Relaxed surfaces of LaGa2N3 (Cmc21)

Miller indices refer to the conventional cell with roughly a = 10.5 Å, b = 6.0 Å, c = 5.3 Å. A slab's termination, or an adsorbate's site, needn't be the most stable one. Unless it was free, the lattice is the bulk crystal's, which may come from another functional.

A (110) slab (8 Ga, 4 La and 12 N atoms), relaxed in r2SCAN:
24
Lattice="5.4257 0 0 0 5.9898 0 0 0 24.3618" pbc="T T F"
La 5.371 4.928 7.804
N 0.596 1.167 7.932
Ga 2.429 0.999 8.152
N 3.113 5.249 8.281
N 3.36 2.241 9.198
Ga 5.275 2.023 9.499
Ga 2.591 3.936 9.643
N 0.627 3.832 9.824
N 0.036 0.888 11.117
La 2.703 0.832 11.193
Ga 5.282 4.903 11.294
N 3.368 4.51 11.36
N 0.655 4.436 13.002
Ga 2.57 4.044 13.068
N 2.749 2.069 13.245
La 5.415 2.125 13.169
N 3.34 5.115 14.538
Ga 5.304 5.011 14.719
Ga 2.562 0.934 14.863
N 0.647 0.716 15.164
N 0.4 3.698 16.081
Ga 5.142 1.958 16.21
N 3.309 1.79 16.43
La 2.658 4.018 16.558

A (100) slab (8 Ga, 4 La and 12 N atoms), relaxed in r2SCAN with the first 10 atoms held:
24
Lattice="5.4257 0 0 0 5.9517 0 0 0 24.2003" pbc="T T F"
La 5.386 1.209 11.182
N 2.803 1.273 11.182
N 0.09 4.679 11.182
La 2.674 4.743 11.182
Ga 2.573 1.978 13.018
Ga 5.286 3.974 13.018
N 0.657 2.215 13.275
N 3.37 3.737 13.275
N 3.37 0.761 14.287
N 0.657 5.191 14.287
Ga 5.282 0.84 8.048
Ga 2.57 5.111 8.048
N 3.453 0.781 8.076
N 0.74 5.171 8.076
N 0.678 2.194 9.055
N 3.391 3.758 9.055
Ga 2.591 2.012 9.249
Ga 5.304 3.94 9.249
Ga 5.307 1.036 14.569
Ga 2.594 4.915 14.569
N 0.041 1.879 16.345
N 2.754 4.072 16.345
La 2.815 1.759 16.385
La 0.102 4.192 16.385

A (010) slab (16 Ga, 8 La and 24 N atoms), relaxed in r2SCAN:
48
Lattice="5.4257 0 0 0 10.3965 0 0 0 26.0221" pbc="T T F"
N 3.376 2.051 7.871
N 3.376 8.346 7.871
La 5.247 5.198 8.024
Ga 5.093 1.793 8.438
Ga 5.093 8.603 8.438
La 2.592 0 8.72
N 3.106 5.198 8.657
N 0.131 0 8.896
Ga 2.623 3.369 9.034
Ga 2.623 7.027 9.034
N 0.665 3.218 9.172
N 0.665 7.178 9.172
N 3.398 3.073 10.819
N 3.398 7.323 10.819
Ga 5.296 3.413 11.024
Ga 5.296 6.983 11.024
N 2.801 0 11.401
La 5.348 0 11.404
La 2.7 5.198 11.741
N 0.112 5.198 11.756
Ga 2.583 1.856 12.027
Ga 2.583 8.54 12.027
N 0.673 2.132 12.219
N 0.673 8.264 12.219
N 3.386 2.132 13.803
N 3.386 8.264 13.803
Ga 5.295 1.856 13.996
Ga 5.295 8.54 13.996
N 2.824 5.198 14.266
La 5.413 5.198 14.281
N 0.089 0 14.621
La 2.635 0 14.618
Ga 2.583 3.413 14.998
Ga 2.583 6.983 14.998
N 0.685 3.073 15.204
N 0.685 7.323 15.204
N 3.378 3.218 16.85
N 3.378 7.178 16.85
Ga 5.335 3.369 16.989
Ga 5.335 7.027 16.989
N 2.844 0 17.126
La 5.304 0 17.302
N 0.393 5.198 17.365
Ga 2.381 1.793 17.584
Ga 2.381 8.603 17.584
La 2.534 5.198 17.998
N 0.664 2.051 18.151
N 0.664 8.346 18.151

A (310) slab (16 Ga, 8 La and 24 N atoms), relaxed in r2SCAN:
48
Lattice="5.4257 0 0 0 10.3307 0 0 0 26.0124" pbc="T T F"
La 2.573 6.722 7.613
N 0.372 6.66 7.85
N 0.565 0.228 8.111
Ga 2.363 0.115 8.358
Ga 2.467 3.344 8.538
N 0.65 3.443 8.586
N 3.326 1.694 8.758
Ga 5.267 1.756 8.966
Ga 5.335 5.159 8.971
N 3.35 4.945 9.066
N 2.802 8.705 9.064
La 5.351 8.611 9.161
N 0.664 5.612 10.762
Ga 2.573 5.315 10.851
N 0.052 1.582 10.981
Ga 2.601 8.522 11.118
La 2.675 1.559 11.212
N 3.419 6.871 11.594
N 0.724 8.637 11.565
Ga 5.321 6.93 11.934
Ga 5.33 0.001 12.073
La 5.396 3.738 12.089
N 2.814 3.793 12.136
N 3.444 9.886 12.214
N 0.732 0.4 13.798
N 0.102 6.493 13.877
La 2.683 6.548 13.923
Ga 2.617 10.286 13.939
Ga 2.608 3.357 14.078
N 3.437 1.649 14.447
N 0.706 3.416 14.418
La 5.388 8.728 14.801
Ga 5.314 1.765 14.895
N 2.765 8.704 15.031
Ga 5.286 4.972 15.162
N 3.377 4.675 15.251
N 0.089 1.582 16.949
La 2.638 1.676 16.852
N 0.637 5.342 16.947
Ga 2.622 5.128 17.041
Ga 2.554 8.531 17.046
N 0.613 8.593 17.254
N 3.363 6.844 17.427
Ga 5.18 6.943 17.474
Ga 5.076 10.172 17.654
N 3.278 10.059 17.901
N 3.085 3.627 18.162
La 5.286 3.565 18.399
